Relaxed structures from a DFT study of CH3C(CH3)O adsorbed on Ir(111)

They can include metastable forms and reference structures, such as a clean host or a free molecule. Learned potentials proposed many of the starting structures, and made any amorphous part.

A slab (C3H6Ir96O), relaxed in rev-vdW-DF2 with the first 64 atoms held:
106
Lattice="10.9144 0 0 -5.4572 9.4522 0 0 0 30" pbc="T T F"
Ir 1.364 0.788 6
Ir 4.093 0.788 6
Ir 6.822 0.788 6
Ir 9.55 0.788 6
Ir 0 3.151 6
Ir 2.729 3.151 6
Ir 5.457 3.151 6
Ir 8.186 3.151 6
Ir -1.364 5.514 6
Ir 1.364 5.514 6
Ir 4.093 5.514 6
Ir 6.822 5.514 6
Ir -2.729 7.877 6
Ir 0 7.877 6
Ir 2.729 7.877 6
Ir 5.457 7.877 6
Ir 0 0 8.228
Ir 2.729 0 8.228
Ir 5.457 0 8.228
Ir 8.186 0 8.228
Ir -1.364 2.363 8.228
Ir 1.364 2.363 8.228
Ir 4.093 2.363 8.228
Ir 6.822 2.363 8.228
Ir -2.729 4.726 8.228
Ir 0 4.726 8.228
Ir 2.729 4.726 8.228
Ir 5.457 4.726 8.228
Ir -4.093 7.089 8.228
Ir -1.364 7.089 8.228
Ir 1.364 7.089 8.228
Ir 4.093 7.089 8.228
Ir 0 1.575 10.456
Ir 2.729 1.575 10.456
Ir 5.457 1.575 10.456
Ir 8.186 1.575 10.456
Ir -1.364 3.938 10.456
Ir 1.364 3.938 10.456
Ir 4.093 3.938 10.456
Ir 6.822 3.938 10.456
Ir -2.729 6.301 10.456
Ir 0 6.301 10.456
Ir 2.729 6.301 10.456
Ir 5.457 6.301 10.456
Ir -4.093 8.665 10.456
Ir -1.364 8.665 10.456
Ir 1.364 8.665 10.456
Ir 4.093 8.665 10.456
Ir 1.364 0.788 12.684
Ir 4.093 0.788 12.684
Ir 6.822 0.788 12.684
Ir 9.55 0.788 12.684
Ir 0 3.151 12.684
Ir 2.729 3.151 12.684
Ir 5.457 3.151 12.684
Ir 8.186 3.151 12.684
Ir -1.364 5.514 12.684
Ir 1.364 5.514 12.684
Ir 4.093 5.514 12.684
Ir 6.822 5.514 12.684
Ir -2.729 7.877 12.684
Ir 0 7.877 12.684
Ir 2.729 7.877 12.684
Ir 5.457 7.877 12.684
Ir 0.008 0 14.899
Ir 2.736 0.013 14.911
Ir 5.459 -0.001 14.889
Ir 8.192 -0.001 14.896
Ir 4.086 2.35 14.911
Ir 6.798 2.345 14.946
Ir -1.363 2.365 14.897
Ir 1.365 2.362 14.894
Ir -2.726 4.725 14.896
Ir -0.001 4.724 14.897
Ir 2.732 4.719 14.899
Ir 5.459 4.716 14.904
Ir -4.084 7.093 14.904
Ir -1.36 7.119 14.946
Ir 1.368 7.084 14.896
Ir 4.101 7.084 14.894
Ir 5.499 1.538 17.132
Ir 0.01 1.569 17.077
Ir 8.222 1.566 17.081
Ir -1.355 3.933 17.079
Ir 1.375 3.933 17.077
Ir 6.836 3.934 17.085
Ir 4.108 3.956 17.073
Ir -2.718 6.291 17.085
Ir 0.026 6.275 17.082
Ir 2.747 6.289 17.081
Ir 5.479 6.289 17.086
Ir -4.101 8.643 17.073
Ir -1.311 8.647 17.132
Ir 1.428 8.628 17.067
Ir 4.113 8.655 17.081
Ir 2.698 1.593 17.18
O 4.573 0.511 18.823
C 3.362 1.21 19.166
H 4.399 3.123 19.445
H -3.231 8.807 19.446
C 2.45 0.299 19.975
C 3.694 2.456 19.974
H 1.501 0.808 20.193
H 2.779 3.022 20.193
H 2.943 0.039 20.929
H 4.168 2.16 20.928

A slab (C3H6Ir96O), relaxed in rev-vdW-DF2 with the first 64 atoms held:
106
Lattice="10.9144 0 0 -5.4572 9.4522 0 0 0 30" pbc="T T F"
Ir 1.364 0.788 6
Ir 4.093 0.788 6
Ir 6.822 0.788 6
Ir 9.55 0.788 6
Ir 0 3.151 6
Ir 2.729 3.151 6
Ir 5.457 3.151 6
Ir 8.186 3.151 6
Ir -1.364 5.514 6
Ir 1.364 5.514 6
Ir 4.093 5.514 6
Ir 6.822 5.514 6
Ir -2.729 7.877 6
Ir 0 7.877 6
Ir 2.729 7.877 6
Ir 5.457 7.877 6
Ir 0 0 8.228
Ir 2.729 0 8.228
Ir 5.457 0 8.228
Ir 8.186 0 8.228
Ir -1.364 2.363 8.228
Ir 1.364 2.363 8.228
Ir 4.093 2.363 8.228
Ir 6.822 2.363 8.228
Ir -2.729 4.726 8.228
Ir 0 4.726 8.228
Ir 2.729 4.726 8.228
Ir 5.457 4.726 8.228
Ir -4.093 7.089 8.228
Ir -1.364 7.089 8.228
Ir 1.364 7.089 8.228
Ir 4.093 7.089 8.228
Ir 0 1.575 10.456
Ir 2.729 1.575 10.456
Ir 5.457 1.575 10.456
Ir 8.186 1.575 10.456
Ir -1.364 3.938 10.456
Ir 1.364 3.938 10.456
Ir 4.093 3.938 10.456
Ir 6.822 3.938 10.456
Ir -2.729 6.301 10.456
Ir 0 6.301 10.456
Ir 2.729 6.301 10.456
Ir 5.457 6.301 10.456
Ir -4.093 8.665 10.456
Ir -1.364 8.665 10.456
Ir 1.364 8.665 10.456
Ir 4.093 8.665 10.456
Ir 1.364 0.788 12.684
Ir 4.093 0.788 12.684
Ir 6.822 0.788 12.684
Ir 9.55 0.788 12.684
Ir 0 3.151 12.684
Ir 2.729 3.151 12.684
Ir 5.457 3.151 12.684
Ir 8.186 3.151 12.684
Ir -1.364 5.514 12.684
Ir 1.364 5.514 12.684
Ir 4.093 5.514 12.684
Ir 6.822 5.514 12.684
Ir -2.729 7.877 12.684
Ir 0 7.877 12.684
Ir 2.729 7.877 12.684
Ir 5.457 7.877 12.684
Ir 0.004 0.007 14.923
Ir -1.352 2.356 14.924
Ir 1.355 2.352 14.93
Ir 4.094 2.361 14.898
Ir 6.825 2.361 14.898
Ir -2.724 4.723 14.901
Ir 0.003 4.721 14.898
Ir 2.732 4.719 14.896
Ir 5.461 4.724 14.897
Ir -4.09 7.088 14.899
Ir -1.36 7.088 14.901
Ir 1.367 7.086 14.901
Ir 4.099 7.087 14.896
Ir -2.728 9.45 14.899
Ir 0.003 9.448 14.901
Ir 2.736 9.451 14.899
Ir 2.768 1.562 17.077
Ir 5.471 1.569 17.083
Ir 8.175 1.565 17.076
Ir 4.106 3.933 17.08
Ir 6.831 3.932 17.083
Ir -1.362 3.953 17.081
Ir 1.38 3.956 17.075
Ir -2.717 6.293 17.083
Ir 0.013 6.297 17.084
Ir 2.742 6.294 17.085
Ir 5.469 6.293 17.082
Ir -4.067 8.636 17.08
Ir 4.09 8.641 17.073
Ir -1.351 8.656 17.087
Ir 1.376 8.656 17.083
Ir 0.021 1.573 17.175
O -0.242 1.395 19.284
H 2.398 1.941 19.712
H 1.496 3.448 19.726
C 0.369 1.743 20.314
C 1.64 2.507 20.291
H 2.019 2.723 21.297
H 9.75 0.796 21.479
C -0.232 1.351 21.626
H 0.49 0.738 22.19
H -0.417 2.254 22.23

A slab (C3H6Ir96O), relaxed in rev-vdW-DF2 with the first 64 atoms held:
106
Lattice="10.9144 0 0 -5.4572 9.4522 0 0 0 30" pbc="T T F"
Ir 1.364 0.788 6
Ir 4.093 0.788 6
Ir 6.822 0.788 6
Ir 9.55 0.788 6
Ir 0 3.151 6
Ir 2.729 3.151 6
Ir 5.457 3.151 6
Ir 8.186 3.151 6
Ir -1.364 5.514 6
Ir 1.364 5.514 6
Ir 4.093 5.514 6
Ir 6.822 5.514 6
Ir -2.729 7.877 6
Ir 0 7.877 6
Ir 2.729 7.877 6
Ir 5.457 7.877 6
Ir 0 0 8.228
Ir 2.729 0 8.228
Ir 5.457 0 8.228
Ir 8.186 0 8.228
Ir -1.364 2.363 8.228
Ir 1.364 2.363 8.228
Ir 4.093 2.363 8.228
Ir 6.822 2.363 8.228
Ir -2.729 4.726 8.228
Ir 0 4.726 8.228
Ir 2.729 4.726 8.228
Ir 5.457 4.726 8.228
Ir -4.093 7.089 8.228
Ir -1.364 7.089 8.228
Ir 1.364 7.089 8.228
Ir 4.093 7.089 8.228
Ir 0 1.575 10.456
Ir 2.729 1.575 10.456
Ir 5.457 1.575 10.456
Ir 8.186 1.575 10.456
Ir -1.364 3.938 10.456
Ir 1.364 3.938 10.456
Ir 4.093 3.938 10.456
Ir 6.822 3.938 10.456
Ir -2.729 6.301 10.456
Ir 0 6.301 10.456
Ir 2.729 6.301 10.456
Ir 5.457 6.301 10.456
Ir -4.093 8.665 10.456
Ir -1.364 8.665 10.456
Ir 1.364 8.665 10.456
Ir 4.093 8.665 10.456
Ir 1.364 0.788 12.684
Ir 4.093 0.788 12.684
Ir 6.822 0.788 12.684
Ir 9.55 0.788 12.684
Ir 0 3.151 12.684
Ir 2.729 3.151 12.684
Ir 5.457 3.151 12.684
Ir 8.186 3.151 12.684
Ir -1.364 5.514 12.684
Ir 1.364 5.514 12.684
Ir 4.093 5.514 12.684
Ir 6.822 5.514 12.684
Ir -2.729 7.877 12.684
Ir 0 7.877 12.684
Ir 2.729 7.877 12.684
Ir 5.457 7.877 12.684
Ir 0.006 0.012 14.926
Ir 2.73 0 14.9
Ir -1.348 2.354 14.926
Ir 1.361 2.356 14.922
Ir 4.097 2.362 14.898
Ir 6.828 2.361 14.9
Ir -2.724 4.722 14.899
Ir 0.005 4.72 14.899
Ir 2.734 4.722 14.897
Ir 5.463 4.725 14.899
Ir -4.09 7.089 14.898
Ir -1.359 7.088 14.9
Ir 1.369 7.087 14.901
Ir 4.1 7.089 14.898
Ir 0.004 9.449 14.901
Ir 2.736 9.451 14.899
Ir 2.767 1.566 17.075
Ir 5.471 1.569 17.083
Ir 8.174 1.57 17.079
Ir 4.105 3.932 17.082
Ir 6.831 3.934 17.084
Ir -1.36 3.952 17.081
Ir 1.384 3.954 17.073
Ir -2.716 6.295 17.082
Ir 0.013 6.295 17.084
Ir 2.742 6.294 17.085
Ir 5.471 6.292 17.083
Ir -4.068 8.639 17.08
Ir 4.096 8.638 17.076
Ir -1.352 8.657 17.086
Ir 1.373 8.654 17.081
Ir 0.003 1.564 17.176
O 0.278 1.726 19.282
H 8.551 1.191 19.7
H 3.984 9.129 19.709
C 9.304 0.618 20.28
C -0.334 1.37 20.309
H 8.92 0.399 21.284
H 1.211 2.29 21.48
C 0.278 1.736 21.624
H 0.466 0.82 22.207
H -0.438 2.339 22.207

A slab (C3H6Ir96O), relaxed in rev-vdW-DF2 with the first 64 atoms held:
106
Lattice="10.9144 0 0 -5.4572 9.4522 0 0 0 30" pbc="T T F"
Ir 1.364 0.788 6
Ir 4.093 0.788 6
Ir 6.822 0.788 6
Ir 9.55 0.788 6
Ir 0 3.151 6
Ir 2.729 3.151 6
Ir 5.457 3.151 6
Ir 8.186 3.151 6
Ir -1.364 5.514 6
Ir 1.364 5.514 6
Ir 4.093 5.514 6
Ir 6.822 5.514 6
Ir -2.729 7.877 6
Ir 0 7.877 6
Ir 2.729 7.877 6
Ir 5.457 7.877 6
Ir 0 0 8.228
Ir 2.729 0 8.228
Ir 5.457 0 8.228
Ir 8.186 0 8.228
Ir -1.364 2.363 8.228
Ir 1.364 2.363 8.228
Ir 4.093 2.363 8.228
Ir 6.822 2.363 8.228
Ir -2.729 4.726 8.228
Ir 0 4.726 8.228
Ir 2.729 4.726 8.228
Ir 5.457 4.726 8.228
Ir -4.093 7.089 8.228
Ir -1.364 7.089 8.228
Ir 1.364 7.089 8.228
Ir 4.093 7.089 8.228
Ir 0 1.575 10.456
Ir 2.729 1.575 10.456
Ir 5.457 1.575 10.456
Ir 8.186 1.575 10.456
Ir -1.364 3.938 10.456
Ir 1.364 3.938 10.456
Ir 4.093 3.938 10.456
Ir 6.822 3.938 10.456
Ir -2.729 6.301 10.456
Ir 0 6.301 10.456
Ir 2.729 6.301 10.456
Ir 5.457 6.301 10.456
Ir -4.093 8.665 10.456
Ir -1.364 8.665 10.456
Ir 1.364 8.665 10.456
Ir 4.093 8.665 10.456
Ir 1.364 0.788 12.684
Ir 4.093 0.788 12.684
Ir 6.822 0.788 12.684
Ir 9.55 0.788 12.684
Ir 0 3.151 12.684
Ir 2.729 3.151 12.684
Ir 5.457 3.151 12.684
Ir 8.186 3.151 12.684
Ir -1.364 5.514 12.684
Ir 1.364 5.514 12.684
Ir 4.093 5.514 12.684
Ir 6.822 5.514 12.684
Ir -2.729 7.877 12.684
Ir 0 7.877 12.684
Ir 2.729 7.877 12.684
Ir 5.457 7.877 12.684
Ir -1.362 2.363 14.898
Ir 1.369 2.362 14.901
Ir 4.097 2.362 14.901
Ir 6.829 2.364 14.896
Ir -2.723 4.74 14.93
Ir 0.002 4.727 14.899
Ir 2.732 4.723 14.901
Ir 5.463 4.726 14.898
Ir -4.08 7.082 14.924
Ir -1.369 7.082 14.924
Ir 1.367 7.087 14.899
Ir 4.098 7.087 14.901
Ir -5.454 9.45 14.898
Ir -2.724 9.447 14.899
Ir 0.005 9.448 14.896
Ir 2.732 9.45 14.897
Ir 0.013 1.567 17.083
Ir 2.742 1.569 17.083
Ir 5.47 1.567 17.085
Ir 8.197 1.567 17.08
Ir -1.333 3.912 17.077
Ir 1.378 3.931 17.087
Ir 4.103 3.93 17.085
Ir 6.814 3.916 17.075
Ir 0.038 6.293 17.081
Ir 2.741 6.296 17.083
Ir 5.445 6.292 17.081
Ir -4.089 8.679 17.076
Ir -1.345 8.679 17.073
Ir 1.377 8.659 17.082
Ir 4.103 8.66 17.083
Ir -2.715 6.285 17.175
O -2.699 6.603 19.284
H -1.896 4.032 19.727
H 7.262 4.087 19.715
C 8.148 4.419 20.293
C -2.719 5.902 20.314
H 8.127 3.985 21.3
H -2.653 7.704 21.478
C -2.69 6.62 21.626
H -3.582 6.346 22.213
H -1.816 6.284 22.208

A slab (C3H6Ir96O), relaxed in rev-vdW-DF2 with the first 64 atoms held:
106
Lattice="10.9144 0 0 -5.4572 9.4522 0 0 0 30" pbc="T T F"
Ir 1.364 0.788 6
Ir 4.093 0.788 6
Ir 6.822 0.788 6
Ir 9.55 0.788 6
Ir 0 3.151 6
Ir 2.729 3.151 6
Ir 5.457 3.151 6
Ir 8.186 3.151 6
Ir -1.364 5.514 6
Ir 1.364 5.514 6
Ir 4.093 5.514 6
Ir 6.822 5.514 6
Ir -2.729 7.877 6
Ir 0 7.877 6
Ir 2.729 7.877 6
Ir 5.457 7.877 6
Ir 0 0 8.228
Ir 2.729 0 8.228
Ir 5.457 0 8.228
Ir 8.186 0 8.228
Ir -1.364 2.363 8.228
Ir 1.364 2.363 8.228
Ir 4.093 2.363 8.228
Ir 6.822 2.363 8.228
Ir -2.729 4.726 8.228
Ir 0 4.726 8.228
Ir 2.729 4.726 8.228
Ir 5.457 4.726 8.228
Ir -4.093 7.089 8.228
Ir -1.364 7.089 8.228
Ir 1.364 7.089 8.228
Ir 4.093 7.089 8.228
Ir 0 1.575 10.456
Ir 2.729 1.575 10.456
Ir 5.457 1.575 10.456
Ir 8.186 1.575 10.456
Ir -1.364 3.938 10.456
Ir 1.364 3.938 10.456
Ir 4.093 3.938 10.456
Ir 6.822 3.938 10.456
Ir -2.729 6.301 10.456
Ir 0 6.301 10.456
Ir 2.729 6.301 10.456
Ir 5.457 6.301 10.456
Ir -4.093 8.665 10.456
Ir -1.364 8.665 10.456
Ir 1.364 8.665 10.456
Ir 4.093 8.665 10.456
Ir 1.364 0.788 12.684
Ir 4.093 0.788 12.684
Ir 6.822 0.788 12.684
Ir 9.55 0.788 12.684
Ir 0 3.151 12.684
Ir 2.729 3.151 12.684
Ir 5.457 3.151 12.684
Ir 8.186 3.151 12.684
Ir -1.364 5.514 12.684
Ir 1.364 5.514 12.684
Ir 4.093 5.514 12.684
Ir 6.822 5.514 12.684
Ir -2.729 7.877 12.684
Ir 0 7.877 12.684
Ir 2.729 7.877 12.684
Ir 5.457 7.877 12.684
Ir 0.013 0.002 14.894
Ir -1.352 2.367 14.892
Ir 1.371 2.364 14.905
Ir 4.096 2.358 14.9
Ir 6.826 2.355 14.893
Ir -2.719 4.723 14.893
Ir 0.005 4.737 14.905
Ir 2.728 4.727 14.897
Ir 5.459 4.724 14.895
Ir -4.084 7.087 14.901
Ir -1.354 7.081 14.912
Ir 1.35 7.078 14.909
Ir 4.091 7.088 14.9
Ir -2.705 9.435 14.94
Ir -0.019 9.429 14.934
Ir 2.727 9.446 14.894
Ir 0.01 1.574 17.079
Ir 2.732 1.596 17.082
Ir 5.475 1.596 17.076
Ir 8.207 1.576 17.079
Ir -1.351 3.928 17.07
Ir 1.374 3.943 17.085
Ir 4.104 3.935 17.083
Ir 6.829 3.925 17.079
Ir -2.764 6.274 17.064
Ir 2.747 6.293 17.08
Ir 5.456 6.294 17.081
Ir -4.099 8.659 17.081
Ir 1.429 8.682 17.058
Ir 4.119 8.661 17.08
Ir 0.004 6.306 17.229
Ir -1.335 8.667 17.176
O -0.976 8.273 19.085
C -0.427 6.989 19.249
H -2.426 6.099 19.392
H 1.564 7.795 19.627
C -1.455 6.093 19.935
H -1.107 5.053 20.008
C 0.85 7.089 20.078
H 1.336 6.108 20.177
H -1.657 6.487 20.947
H 0.59 7.464 21.084
